Relaxed structures: P63/mmc RhTe(10-10) on F-43m SiGe(110)

1 cell of RhTe(10-10) on 1 of SiGe(110), with [1-210] along [1-10]; the film is strained by −2.4% and −2.9% in the plane and +3.1% along its normal. The learned potential PET-MAD placed the film on the substrate, for up to three pairs of terminations. DFT then relaxed up to 6 Å on each side of the interface, with the rest of the substrate held and the rest of the film rigid, and the same atoms of each slab alone.

The interface (12 Ge, 2 H, 8 Rh, 12 Si and 8 Te atoms), relaxed in r2SCAN+rVV10:
42
Lattice="3.9106 0 0 0 5.5305 0 0 0 51.2" pbc="T T F"
H 0.014 0.519 6.797
H 1.962 3.64 6.767
Si 0.007 1.399 8.005
Ge 1.963 2.748 8.02
Ge 0.007 0.002 9.94
Si 1.961 4.153 9.939
Si 0.003 1.384 11.893
Ge 1.959 2.767 11.894
Ge 0 0 13.848
Si 1.955 4.148 13.848
Si 0 1.383 15.803
Ge 1.955 2.765 15.803
Ge 0 0 17.759
Si 1.955 4.148 17.759
Si 0 1.383 19.714
Ge 1.955 2.765 19.714
Ge 0 0 21.669
Si 1.955 4.148 21.669
Si 0 1.383 23.625
Ge 1.955 2.765 23.625
Ge 3.909 5.508 25.544
Si 1.953 4.121 25.631
Si 3.907 1.387 27.456
Ge 1.951 2.771 27.661
Ge 3.905 5.363 29.241
Si 1.95 4.077 29.77
Te 3.903 1.487 31.288
Rh 1.948 3.08 31.873
Rh 1.947 0.249 32.682
Te 3.903 4.271 33.51
Te 1.946 1.591 34.868
Rh 3.902 3.059 35.873
Rh 3.901 0.284 36.14
Te 1.946 4.402 37.246
Te 3.901 1.636 38.37
Rh 1.944 0.257 39.609
Rh 1.948 3.016 39.608
Te 3.901 4.402 40.786
Te 1.945 1.635 41.99
Rh 3.904 0.216 43.044
Rh 3.902 3.054 43.043
Te 1.947 4.399 44.358

The strained slab of P63/mmc RhTe(10-10) alone (8 Rh and 8 Te atoms), relaxed in r2SCAN+rVV10:
16
Lattice="3.9106 0 0 0 5.5305 0 0 0 26.88" pbc="T T F"
Te 3.897 1.594 6.987
Rh 1.942 0.222 8.229
Rh 1.943 2.966 8.229
Te 3.897 4.359 9.278
Te 1.942 1.594 10.472
Rh 3.897 0.211 11.646
Rh 3.898 2.977 11.646
Te 1.942 4.36 12.873
Te 3.898 1.594 13.997
Rh 1.941 0.214 15.236
Rh 1.945 2.974 15.235
Te 3.897 4.36 16.413
Te 1.941 1.593 17.617
Rh 3.9 0.173 18.671
Rh 3.898 3.012 18.67
Te 1.943 4.357 19.984
